Relaxed structures: P63/mmc Pt2B(0001) on Cmcm HfSi2(010)

9 cells of Pt2B(0001) on 5 of HfSi2(010), with [1-100] along [101]; the film is strained by +1.8% and −2.1% in the plane and +0.3% along its normal. The learned potential PET-MAD placed the film on the substrate, for up to three pairs of terminations. DFT then relaxed up to 6 Å on each side of the interface, with the rest of the substrate held and the rest of the film rigid, and the same atoms of each slab alone.

The interface (27 B, 20 Hf, 54 Pt and 40 Si atoms), relaxed in r2SCAN+rVV10:
141
Lattice="3.6382 3.6495 0 -10.9147 7.299 0 0 0 40.96" pbc="T T F"
Si -0.911 1.825 6.52
Si -4.549 5.474 6.52
Si -0.911 5.474 6.52
Si -8.187 9.124 6.52
Si -4.549 9.124 6.52
Hf -2.731 3.649 7.224
Hf 0.907 3.649 7.224
Hf -10.008 7.299 7.224
Hf -6.369 7.299 7.224
Hf -2.731 7.299 7.224
Si -2.73 1.827 9.291
Si 0.908 1.827 9.291
Si -4.551 3.652 9.296
Si -0.913 3.652 9.296
Si 2.725 3.652 9.296
Si -6.368 5.477 9.291
Si -2.73 5.477 9.291
Si -8.19 7.302 9.296
Si -4.551 7.302 9.296
Si -6.368 9.126 9.291
Hf -0.91 1.825 11.407
Hf -8.186 5.474 11.407
Hf -4.548 5.474 11.407
Hf -0.91 5.474 11.407
Hf -8.186 9.124 11.407
Si -2.729 3.65 12.165
Si 0.91 3.65 12.165
Si -10.005 7.299 12.165
Si -6.367 7.299 12.165
Si -2.729 7.299 12.165
Si -4.548 3.65 13.717
Si -0.91 3.65 13.717
Si 2.729 3.65 13.717
Si -8.186 7.299 13.717
Si -4.548 7.299 13.717
Hf -2.729 1.825 14.476
Hf 0.91 1.825 14.476
Hf -6.367 5.474 14.476
Hf -2.729 5.474 14.476
Hf -6.367 9.124 14.476
Si -0.917 1.827 16.62
Si -2.729 3.654 16.597
Si 0.901 3.652 16.601
Si -8.186 5.476 16.604
Si -4.557 5.466 16.589
Si -0.911 5.478 16.592
Si -10.009 7.296 16.614
Si -6.369 7.296 16.591
Si -2.736 7.294 16.586
Si -8.19 9.12 16.607
Hf 2.717 3.646 18.713
Hf -4.567 3.658 18.661
Hf -0.942 3.683 18.706
Hf -8.178 7.281 18.708
Hf -4.536 7.278 18.669
Si 0.912 1.844 19.464
Si -6.345 5.47 19.518
Si 0.875 5.452 19.522
Si -6.392 9.084 19.485
Si -2.741 5.503 19.562
Pt -4.528 8.856 21.144
Pt -0.91 1.961 21.178
Pt -3.068 3.678 21.155
Pt -9.983 7.246 21.207
Pt -4.892 6.102 21.411
Pt -2.204 7.092 21.369
Pt 1.834 2.843 21.539
Pt -0.389 4.712 21.528
Pt -7.235 7.936 21.525
B 3.032 4.029 22.832
B -4.559 4.477 22.807
B -3.82 7.383 22.822
B -5.944 9.267 22.819
B -2.718 2.333 22.861
B 0.2 3.218 22.936
B -1.835 5.423 22.891
B -6.518 6.492 22.894
B -8.704 8.522 22.949
Pt -2.936 4.103 24.045
Pt -7.825 5.377 24.041
Pt -1.039 2.012 24.081
Pt -9.893 7.285 24.108
Pt -4.895 6.139 24.189
Pt -2.162 7.047 24.176
Pt 1.822 2.846 24.252
Pt -0.229 4.895 24.263
Pt -7.018 8.115 24.25
Pt -2.825 2.377 26.569
Pt 0.005 3.188 26.569
Pt 2.834 3.999 26.569
Pt -4.846 4.404 26.569
Pt -2.017 5.215 26.569
Pt -6.867 6.432 26.569
Pt -4.038 7.243 26.569
Pt -8.889 8.459 26.569
Pt -6.059 9.27 26.569
B -1.181 1.992 27.958
B 1.649 2.803 27.958
B -3.202 4.02 27.958
B -0.372 4.831 27.958
B -5.223 6.047 27.958
B -2.393 6.858 27.958
B -10.074 7.264 27.958
B -7.244 8.075 27.958
B -4.415 8.886 27.958
Pt -2.823 2.376 29.349
Pt 0.007 3.187 29.349
Pt 2.837 3.998 29.349
Pt -4.844 4.404 29.349
Pt -2.014 5.215 29.349
Pt -6.865 6.431 29.349
Pt -4.036 7.242 29.349
Pt -8.887 8.459 29.349
Pt -6.057 9.27 29.349
Pt -1.168 1.999 31.724
Pt 1.662 2.81 31.724
Pt -3.189 4.027 31.724
Pt -0.359 4.838 31.724
Pt -5.21 6.054 31.724
Pt -2.381 6.865 31.724
Pt -10.061 7.271 31.724
Pt -7.232 8.082 31.724
Pt -4.402 8.893 31.724
B -2.81 2.379 33.178
B 0.02 3.19 33.178
B 2.85 4.001 33.178
B -4.831 4.406 33.178
B -2.001 5.217 33.178
B -6.852 6.434 33.178
B -4.022 7.245 33.178
B -8.873 8.461 33.178
B -6.044 9.272 33.178
Pt -1.17 1.99 34.523
Pt 1.659 2.801 34.523
Pt -3.192 4.018 34.523
Pt -0.362 4.829 34.523
Pt -5.213 6.045 34.523
Pt -2.383 6.856 34.523
Pt -10.064 7.262 34.523
Pt -7.234 8.073 34.523
Pt -4.404 8.884 34.523

The strained slab of P63/mmc Pt2B(0001) alone (27 B and 54 Pt atoms), relaxed in r2SCAN+rVV10:
81
Lattice="3.6382 3.6495 0 -10.9147 7.299 0 0 0 26.88" pbc="T T F"
Pt -1.067 2.023 6.863
Pt 1.764 2.836 6.863
Pt -3.088 4.051 6.864
Pt -0.259 4.862 6.863
Pt -5.108 6.081 6.864
Pt -2.279 6.892 6.863
Pt -9.959 7.298 6.864
Pt -7.128 8.11 6.864
Pt -4.299 8.92 6.864
B -2.717 2.409 8.221
B 0.112 3.22 8.22
B 2.942 4.031 8.221
B -4.738 4.437 8.221
B -1.909 5.248 8.22
B -6.76 6.464 8.221
B -3.93 7.276 8.221
B -8.781 8.491 8.221
B -5.951 9.303 8.222
Pt -1.077 2.025 9.679
Pt 1.751 2.833 9.678
Pt -3.098 4.053 9.679
Pt -0.268 4.864 9.678
Pt -5.122 6.076 9.679
Pt -2.29 6.889 9.679
Pt -9.974 7.291 9.679
Pt -7.146 8.101 9.679
Pt -4.315 8.913 9.68
Pt -2.735 2.4 12.051
Pt 0.095 3.211 12.051
Pt 2.924 4.022 12.051
Pt -4.756 4.428 12.051
Pt -1.927 5.239 12.051
Pt -6.777 6.455 12.051
Pt -3.948 7.266 12.051
Pt -8.799 8.483 12.051
Pt -5.969 9.294 12.051
B -1.091 2.016 13.441
B 1.739 2.827 13.441
B -3.112 4.043 13.441
B -0.282 4.854 13.441
B -5.133 6.071 13.441
B -2.304 6.882 13.441
B -9.984 7.287 13.441
B -7.154 8.098 13.441
B -4.325 8.909 13.441
Pt -2.733 2.4 14.831
Pt 0.097 3.211 14.831
Pt 2.926 4.022 14.831
Pt -4.754 4.427 14.831
Pt -1.924 5.238 14.831
Pt -6.775 6.455 14.831
Pt -3.946 7.266 14.831
Pt -8.797 8.482 14.831
Pt -5.967 9.293 14.831
Pt -1.078 2.023 17.207
Pt 1.752 2.834 17.207
Pt -3.099 4.05 17.207
Pt -0.27 4.861 17.207
Pt -5.121 6.078 17.207
Pt -2.291 6.889 17.207
Pt -9.971 7.294 17.207
Pt -7.142 8.105 17.207
Pt -4.312 8.916 17.207
B -2.72 2.402 18.661
B 0.11 3.213 18.661
B 2.94 4.024 18.661
B -4.741 4.43 18.661
B -1.911 5.241 18.661
B -6.762 6.457 18.661
B -3.933 7.268 18.661
B -8.784 8.485 18.661
B -5.954 9.296 18.661
Pt -1.081 2.014 20.005
Pt 1.749 2.825 20.005
Pt -3.102 4.041 20.005
Pt -0.272 4.852 20.005
Pt -5.123 6.069 20.005
Pt -2.293 6.88 20.005
Pt -9.974 7.285 20.005
Pt -7.144 8.096 20.005
Pt -4.314 8.907 20.005

The interface (27 B, 20 Hf, 54 Pt and 40 Si atoms), relaxed in r2SCAN+rVV10:
141
Lattice="3.6382 3.6495 0 -10.9147 7.299 0 0 0 40.96" pbc="T T F"
Si 0.906 1.823 6.63
Si -4.547 3.653 6.638
Si -0.909 3.653 6.638
Si 2.729 3.653 6.638
Si -6.37 5.472 6.63
Si -2.732 5.472 6.63
Si 0.906 5.472 6.63
Si -8.186 7.302 6.638
Si -4.547 7.302 6.638
Si -6.37 9.122 6.63
Hf -0.911 1.823 8.784
Hf -4.549 5.472 8.784
Hf -0.911 5.472 8.784
Hf -8.187 9.121 8.784
Hf -4.549 9.122 8.784
Si -2.729 3.648 9.444
Si 0.909 3.648 9.444
Si -10.006 7.297 9.444
Si -6.367 7.297 9.444
Si -2.729 7.297 9.444
Si -4.548 3.65 11.022
Si -0.91 3.65 11.022
Si 2.729 3.65 11.022
Si -8.186 7.299 11.022
Si -4.548 7.299 11.022
Hf -2.729 1.825 11.78
Hf 0.91 1.825 11.78
Hf -6.367 5.474 11.78
Hf -2.729 5.474 11.78
Hf -6.367 9.124 11.78
Si -0.91 1.825 13.882
Si -2.729 3.65 13.88
Si 0.91 3.65 13.88
Si -8.186 5.474 13.882
Si -4.548 5.474 13.882
Si -0.91 5.474 13.882
Si -10.005 7.299 13.88
Si -6.367 7.299 13.88
Si -2.729 7.299 13.88
Si -8.186 9.124 13.882
Hf -0.912 3.65 15.971
Hf 2.726 3.649 15.971
Hf -4.546 3.651 15.972
Hf -8.184 7.301 15.971
Hf -4.554 7.297 15.971
Si 0.907 1.82 16.766
Si -6.367 5.464 16.758
Si -2.731 5.479 16.765
Si 0.911 5.473 16.756
Si -6.368 9.131 16.755
Si -0.946 1.765 18.375
Si -4.564 5.455 18.375
Si -0.886 5.516 18.36
Si -4.559 9.103 18.351
Si -8.162 9.166 18.372
Hf 0.84 3.597 18.962
Hf -2.681 3.692 18.974
Hf -9.95 7.334 18.978
Hf -6.391 7.285 18.963
Hf -2.751 7.278 18.971
Pt 1.003 1.743 21.284
Pt -0.983 3.728 21.295
Pt 1.797 4.538 21.332
Pt -5.909 5.007 21.298
Pt -2.985 5.749 21.3
Pt -7.894 7.035 21.313
Pt -5.014 7.747 21.309
Pt -7.023 9.822 21.347
Pt -3.836 2.98 21.352
B -0.591 2.13 22.739
B -7.471 5.385 22.74
B -4.62 6.184 22.744
B 2.234 2.953 22.757
B -2.65 4.09 22.805
B 0.221 4.961 22.757
B -1.858 7.004 22.766
B -9.55 7.369 22.799
B -6.651 8.159 22.774
Pt 1.057 1.75 24.072
Pt -3.856 2.923 24.127
Pt -0.969 3.772 24.078
Pt 1.884 4.611 24.107
Pt -5.808 5.017 24.085
Pt -3.004 5.77 24.088
Pt -7.873 7 24.096
Pt -4.987 7.841 24.094
Pt -7.068 9.802 24.123
Pt -0.648 2.072 26.485
Pt 2.182 2.883 26.485
Pt -2.669 4.1 26.485
Pt 0.161 4.911 26.485
Pt -7.52 5.316 26.485
Pt -4.69 6.127 26.485
Pt -1.86 6.938 26.485
Pt -9.541 7.344 26.485
Pt -6.711 8.155 26.485
B 0.997 1.688 27.875
B -3.854 2.904 27.875
B -1.024 3.715 27.875
B 1.805 4.526 27.875
B -5.875 4.932 27.875
B -3.046 5.743 27.875
B -7.897 6.959 27.875
B -5.067 7.77 27.875
B -7.088 9.798 27.875
Pt -0.645 2.072 29.266
Pt 2.184 2.883 29.266
Pt -2.667 4.099 29.266
Pt 0.163 4.91 29.266
Pt -7.518 5.316 29.266
Pt -4.688 6.127 29.266
Pt -1.858 6.938 29.266
Pt -9.539 7.343 29.266
Pt -6.709 8.154 29.266
Pt 1.009 1.695 31.641
Pt -3.841 2.911 31.641
Pt -1.012 3.722 31.641
Pt 1.818 4.533 31.641
Pt -5.863 4.939 31.641
Pt -3.033 5.75 31.641
Pt -7.884 6.966 31.641
Pt -5.054 7.777 31.641
Pt -7.075 9.805 31.641
B -0.632 2.074 33.095
B 2.197 2.885 33.095
B -2.653 4.102 33.095
B 0.176 4.913 33.095
B -7.504 5.318 33.095
B -4.675 6.129 33.095
B -1.845 6.94 33.095
B -9.526 7.346 33.095
B -6.696 8.157 33.095
Pt 1.007 1.686 34.439
Pt -3.844 2.902 34.439
Pt -1.014 3.713 34.439
Pt 1.815 4.524 34.439
Pt -5.865 4.93 34.439
Pt -3.035 5.741 34.439
Pt -7.886 6.957 34.439
Pt -5.057 7.768 34.439
Pt -7.078 9.796 34.439

The interface (27 B, 20 Hf, 54 Pt and 40 Si atoms), relaxed in r2SCAN+rVV10:
141
Lattice="3.6382 3.6495 0 -10.9147 7.299 0 0 0 40.96" pbc="T T F"
Hf -4.551 3.647 6.779
Hf -0.913 3.647 6.779
Hf 2.725 3.647 6.779
Hf -8.189 7.297 6.779
Hf -4.551 7.297 6.779
Si 0.906 1.823 6.986
Si -6.37 5.472 6.986
Si -2.732 5.472 6.986
Si 0.907 5.472 6.986
Si -6.37 9.122 6.986
Si -0.91 1.821 8.773
Si -4.549 5.471 8.773
Si -0.91 5.471 8.773
Si -8.187 9.12 8.773
Si -4.549 9.12 8.773
Hf -2.729 3.647 9.616
Hf 0.909 3.647 9.616
Hf -10.005 7.296 9.616
Hf -6.367 7.296 9.616
Hf -2.729 7.296 9.616
Si -2.729 1.825 11.688
Si 0.91 1.825 11.688
Si -4.548 3.65 11.69
Si -0.91 3.65 11.69
Si 2.729 3.65 11.69
Si -6.367 5.474 11.688
Si -2.729 5.474 11.688
Si -8.186 7.299 11.69
Si -4.548 7.299 11.69
Si -6.367 9.124 11.688
Hf -0.91 1.825 13.79
Hf -8.186 5.474 13.79
Hf -4.548 5.474 13.79
Hf -0.91 5.474 13.79
Hf -8.186 9.124 13.79
Si -2.719 3.651 14.515
Si 0.905 3.651 14.526
Si -9.998 7.305 14.532
Si -6.376 7.302 14.514
Si -2.731 7.3 14.483
Si -4.552 3.645 16.058
Si -0.91 3.658 16.122
Si 2.73 3.656 16.089
Si -8.178 7.308 16.125
Si -4.551 7.304 16.062
Hf -2.725 1.84 16.845
Hf -6.358 5.461 16.821
Hf -2.751 5.482 16.82
Hf -6.358 9.135 16.844
Hf 0.908 1.829 16.902
Si -0.929 1.841 18.943
Si -2.768 3.672 18.858
Si -0.93 5.642 18.897
Si -9.997 7.285 18.938
Si -6.204 7.287 18.893
Si -4.529 9.09 18.861
Si 0.964 3.673 19.002
Si -4.562 5.436 18.962
Si -2.773 7.289 18.958
Si -8.17 9.187 19.007
Pt -7.98 7.263 20.447
Pt -0.953 3.868 20.453
Pt -1.697 1.209 21.223
Pt -3.68 3.24 21.18
Pt -5.673 5.353 21.179
Pt -2.858 6.177 21.174
Pt -4.962 8.175 21.18
Pt -6.99 10.164 21.221
Pt 1.161 2.082 21.265
B -2.514 4.477 22.526
B -7.372 5.693 22.529
B -0.502 2.416 22.592
B -5.339 3.695 22.601
B 0.329 5.327 22.619
B -4.511 6.51 22.602
B -9.418 7.714 22.585
B -6.521 8.547 22.618
B 2.307 3.233 22.694
Pt -0.875 4.1 23.723
Pt -7.739 7.335 23.724
Pt -3.705 3.319 23.936
Pt -5.733 5.335 23.911
Pt -2.871 6.116 23.907
Pt -4.883 8.142 23.94
Pt -1.702 1.252 23.959
Pt 1.116 2.03 23.982
Pt -6.939 10.154 23.955
Pt -0.543 2.396 26.298
Pt 2.287 3.207 26.298
Pt -5.394 3.612 26.298
Pt -2.564 4.424 26.298
Pt 0.265 5.235 26.298
Pt -7.415 5.64 26.298
Pt -4.586 6.451 26.298
Pt -9.437 7.668 26.298
Pt -6.607 8.479 26.298
B -1.729 1.2 27.688
B 1.101 2.011 27.688
B -3.75 3.228 27.688
B -0.92 4.039 27.688
B -5.771 5.255 27.688
B -2.941 6.066 27.688
B -7.792 7.283 27.688
B -4.962 8.094 27.688
B -6.984 10.121 27.688
Pt -0.541 2.396 29.078
Pt 2.289 3.207 29.078
Pt -5.392 3.612 29.078
Pt -2.562 4.423 29.078
Pt 0.267 5.234 29.078
Pt -7.413 5.639 29.078
Pt -4.584 6.451 29.078
Pt -9.435 7.667 29.078
Pt -6.605 8.478 29.078
Pt -1.716 1.207 31.454
Pt 1.114 2.018 31.454
Pt -3.737 3.235 31.454
Pt -0.907 4.046 31.454
Pt -5.758 5.262 31.454
Pt -2.929 6.073 31.454
Pt -7.78 7.29 31.454
Pt -4.95 8.101 31.454
Pt -6.971 10.128 31.454
B -0.528 2.398 32.908
B 2.302 3.209 32.908
B -5.379 3.615 32.908
B -2.549 4.426 32.908
B 0.281 5.237 32.908
B -7.4 5.642 32.908
B -4.57 6.453 32.908
B -9.421 7.67 32.908
B -6.592 8.481 32.908
Pt -1.718 1.198 34.252
Pt 1.111 2.009 34.252
Pt -3.74 3.226 34.252
Pt -0.91 4.037 34.252
Pt -5.761 5.253 34.252
Pt -2.931 6.064 34.252
Pt -7.782 7.281 34.252
Pt -4.952 8.092 34.252
Pt -6.974 10.119 34.252
